Relaxed structures: Pm-3m MgPd(111) on R-3m Sb(0001)

1 cell of MgPd(111) on 1 of Sb(0001), with [01-1] along [1-210]; the film is strained by −2.6% and −2.6% in the plane and +2.0% along its normal. The learned potential PET-MAD placed the film on the substrate, for up to three pairs of terminations. DFT then relaxed up to 6 Å on each side of the interface, with the rest of the substrate held and the rest of the film rigid, and the same atoms of each slab alone.

The interface (7 Mg, 7 Pd and 8 Sb atoms), relaxed in r2SCAN+rVV10:
22
Lattice="4.3296 0 0 -2.1648 3.7496 0 0 0 40.32" pbc="T T F"
Sb 0.001 0.005 7.191
Sb 2.168 1.255 8.693
Sb 0.005 2.503 11.012
Sb 0 0 12.502
Sb 2.165 1.25 14.764
Sb -0.038 2.517 16.331
Sb -2.131 3.727 18.347
Sb 2.114 1.267 20.074
Pd 4.264 0.022 21.231
Mg -0.054 2.515 22.161
Pd 2.111 1.264 22.996
Mg 4.278 0.014 23.989
Pd -0.051 2.513 24.897
Mg 2.116 1.261 25.809
Pd 4.283 0.01 26.76
Mg -0.046 2.51 27.686
Pd 2.119 1.261 28.592
Mg 4.284 0.011 29.489
Pd -0.046 2.512 30.425
Mg 2.119 1.263 31.385
Pd 4.283 0.012 32.155
Mg -0.047 2.513 33.236

The strained slab of Pm-3m MgPd(111) alone (7 Mg and 7 Pd atoms), relaxed in r2SCAN+rVV10:
14
Lattice="4.3296 0 0 -2.1648 3.7496 0 0 0 25.6" pbc="T T F"
Pd 2.173 3.729 6.894
Mg 0.001 2.483 7.501
Pd 2.158 1.238 8.505
Mg 2.155 3.739 9.439
Pd -0.008 2.488 10.364
Mg 2.159 1.238 11.262
Pd 2.159 3.737 12.204
Mg -0.006 2.487 13.13
Pd 2.159 1.238 14.036
Mg 2.16 3.738 14.933
Pd -0.005 2.489 15.869
Mg 2.159 1.24 16.829
Pd 2.159 3.739 17.599
Mg -0.007 2.49 18.68

The interface (7 Mg, 7 Pd and 8 Sb atoms), relaxed in r2SCAN+rVV10:
22
Lattice="4.3296 0 0 -2.1648 3.7496 0 0 0 40.32" pbc="T T F"
Sb 0.001 0.005 7.062
Sb 2.168 1.255 8.564
Sb 0.005 2.503 10.883
Sb 0 0 12.373
Sb 2.165 1.25 14.635
Sb -0.063 2.532 16.18
Sb -2.109 3.717 18.223
Sb 2.102 1.279 19.862
Mg 4.242 0.036 21.609
Pd 2.083 1.281 22.542
Mg -0.074 2.528 23.466
Pd 4.26 0.025 24.334
Mg 2.092 1.277 25.301
Pd -0.076 2.528 26.233
Mg 4.251 0.03 27.143
Pd 2.087 1.279 28.069
Mg -0.078 2.528 28.987
Pd 4.252 0.03 29.874
Mg 2.088 1.279 30.794
Pd -0.076 2.53 31.757
Mg 4.254 0.03 32.686
Pd 2.088 1.281 33.349

The strained slab of Pm-3m MgPd(111) alone (7 Mg and 7 Pd atoms), relaxed in r2SCAN+rVV10:
14
Lattice="4.3296 0 0 -2.1648 3.7496 0 0 0 25.6" pbc="T T F"
Mg 2.159 3.737 6.928
Pd 2.159 1.237 7.973
Mg -0.009 2.489 8.742
Pd 2.155 3.739 9.715
Mg 2.152 1.24 10.647
Pd -0.016 2.492 11.559
Mg 2.146 3.743 12.473
Pd 2.146 1.243 13.399
Mg -0.018 2.492 14.318
Pd 2.147 3.743 15.204
Mg 2.147 1.243 16.124
Pd -0.016 2.494 17.087
Mg 2.148 3.744 18.016
Pd 2.148 1.244 18.679
